Relaxed structures from a DFT study of tBuNH2 adsorbed on bare Ge(100), with buckled dimers (p(2×2))

They can include metastable forms and reference structures, such as a clean host or a free molecule. Learned potentials proposed many of the starting structures, and made any amorphous part.

A slab (C4Ge56H27N), relaxed in r2SCAN+rVV10 with the first 32 atoms held:
88
Lattice="11.3135 0 0 0 11.3135 0 0 0 31" pbc="T T F"
H 3.683 0.842 5.007
H 9.322 0.855 5
H 4.815 1.974 5.007
H 10.459 1.992 5
H 0.855 3.665 5
H 6.498 3.683 5.007
H 1.992 4.802 5
H 7.63 4.815 5.007
H 3.665 6.511 5
H 9.34 6.498 5.007
H 4.802 7.649 5
H 10.472 7.63 5.007
H 0.842 9.34 5.007
H 6.511 9.322 5
H 1.974 10.472 5.007
H 7.649 10.459 5
Ge 2.828 0 5.938
Ge 8.485 0 5.938
Ge 0 2.828 5.938
Ge 5.657 2.828 5.938
Ge 2.828 5.657 5.938
Ge 8.485 5.657 5.938
Ge 0 8.485 5.938
Ge 5.657 8.485 5.938
Ge 1.414 1.414 7.353
Ge 7.071 1.414 7.353
Ge 4.243 4.243 7.353
Ge 9.899 4.243 7.353
Ge 1.414 7.071 7.353
Ge 7.071 7.071 7.353
Ge 4.243 9.899 7.353
Ge 9.899 9.899 7.353
Ge 11.301 0.009 8.76
Ge 8.524 2.782 8.758
Ge 2.788 2.873 8.764
Ge 0.017 5.649 8.756
Ge 5.647 5.663 8.76
Ge 2.871 8.436 8.758
Ge 8.443 8.532 8.763
Ge 5.664 11.308 8.76
Ge 4.233 1.444 10.089
Ge 7.086 4.212 10.08
Ge 9.889 7.09 10.072
Ge 1.432 9.872 10.074
Ge 9.916 1.394 10.263
Ge 1.393 4.266 10.266
Ge 4.259 7.046 10.262
Ge 7.05 9.931 10.264
Ge 8.492 5.658 11.427
Ge 2.827 11.308 11.445
Ge 5.635 2.85 11.49
Ge 11.306 8.493 11.476
Ge 8.466 0.026 11.736
Ge 11.295 2.842 11.717
Ge 2.825 5.657 11.734
Ge 5.66 8.483 11.705
Ge 1.544 1.425 13.023
Ge 9.725 4.231 13.049
Ge 7.22 7.042 12.97
Ge 4.103 9.884 13.037
Ge 7.112 1.619 13.089
Ge 4.214 4.091 13.068
Ge 1.448 7.236 13.07
Ge 9.836 9.747 13.071
Ge 4.971 0.713 13.813
Ge 10.612 6.365 13.822
Ge 0.667 10.616 13.848
Ge 6.242 5.069 14.089
Ge 3.246 2.346 14.622
Ge 8.882 8.008 14.613
Ge 2.395 8.957 14.649
Ge 8.051 3.319 14.719
H 5.327 6.994 15.504
H 3.368 4.969 15.837
N 5.792 6.152 15.849
H 6.72 6.465 16.141
H 3.191 6.629 16.448
H 5.339 3.554 16.596
C 3.554 5.625 16.689
C 5.031 5.649 17.052
C 5.545 4.262 17.401
H 2.975 5.246 17.532
H 6.621 4.269 17.587
H 4.955 7.638 17.923
C 5.285 6.632 18.193
H 5.042 3.903 18.3
H 6.346 6.669 18.453
H 4.731 6.322 19.08

A slab (C4Ge56H27N), relaxed in r2SCAN+rVV10 with the first 32 atoms held:
88
Lattice="11.3135 0 0 0 11.3135 0 0 0 31" pbc="T T F"
H 3.683 0.842 5.007
H 9.322 0.855 5
H 4.815 1.974 5.007
H 10.459 1.992 5
H 0.855 3.665 5
H 6.498 3.683 5.007
H 1.992 4.802 5
H 7.63 4.815 5.007
H 3.665 6.511 5
H 9.34 6.498 5.007
H 4.802 7.649 5
H 10.472 7.63 5.007
H 0.842 9.34 5.007
H 6.511 9.322 5
H 1.974 10.472 5.007
H 7.649 10.459 5
Ge 2.828 0 5.938
Ge 8.485 0 5.938
Ge 0 2.828 5.938
Ge 5.657 2.828 5.938
Ge 2.828 5.657 5.938
Ge 8.485 5.657 5.938
Ge 0 8.485 5.938
Ge 5.657 8.485 5.938
Ge 1.414 1.414 7.353
Ge 7.071 1.414 7.353
Ge 4.243 4.243 7.353
Ge 9.899 4.243 7.353
Ge 1.414 7.071 7.353
Ge 7.071 7.071 7.353
Ge 4.243 9.899 7.353
Ge 9.899 9.899 7.353
Ge 11.305 0.009 8.759
Ge 8.527 2.787 8.761
Ge 2.785 2.873 8.759
Ge 0.011 5.652 8.758
Ge 5.65 5.664 8.763
Ge 2.876 8.438 8.763
Ge 8.439 8.528 8.76
Ge 5.663 11.3 8.757
Ge 4.227 1.437 10.073
Ge 7.094 4.222 10.089
Ge 9.876 7.088 10.077
Ge 1.437 9.879 10.079
Ge 9.92 1.392 10.26
Ge 1.398 4.273 10.261
Ge 4.266 7.046 10.271
Ge 7.038 9.912 10.261
Ge 2.824 0.011 11.46
Ge 5.636 2.837 11.459
Ge 8.476 5.679 11.467
Ge 11.304 8.493 11.459
Ge 8.463 0.005 11.706
Ge 11.306 2.848 11.707
Ge 2.833 5.655 11.737
Ge 5.657 8.476 11.739
Ge 1.558 1.47 13.042
Ge 7.091 1.575 13.039
Ge 4.241 4.08 13.05
Ge 9.732 4.213 13.046
Ge 9.84 9.754 13.043
Ge 7.229 7.07 13.061
Ge 1.429 7.233 13.053
Ge 4.075 9.874 13.055
Ge 4.959 0.694 13.825
Ge 10.609 6.347 13.827
Ge 0.65 10.66 13.803
Ge 6.279 5.024 14.075
Ge 3.277 2.38 14.643
Ge 8.053 3.248 14.645
Ge 8.933 8.036 14.648
Ge 2.318 8.989 14.634
H 3.46 6.048 15.203
H 5.273 7.83 15.25
N 5.91 5.337 16.134
C 3.546 5.951 16.287
C 5.35 7.712 16.333
H 5.68 4.395 16.451
H 6.847 5.522 16.495
H 3.288 4.924 16.56
H 6.378 7.935 16.628
H 2.819 6.627 16.738
C 4.944 6.312 16.759
H 4.686 8.444 16.793
C 5.053 6.158 18.275
H 4.793 5.143 18.587
H 6.064 6.384 18.623
H 4.365 6.847 18.767
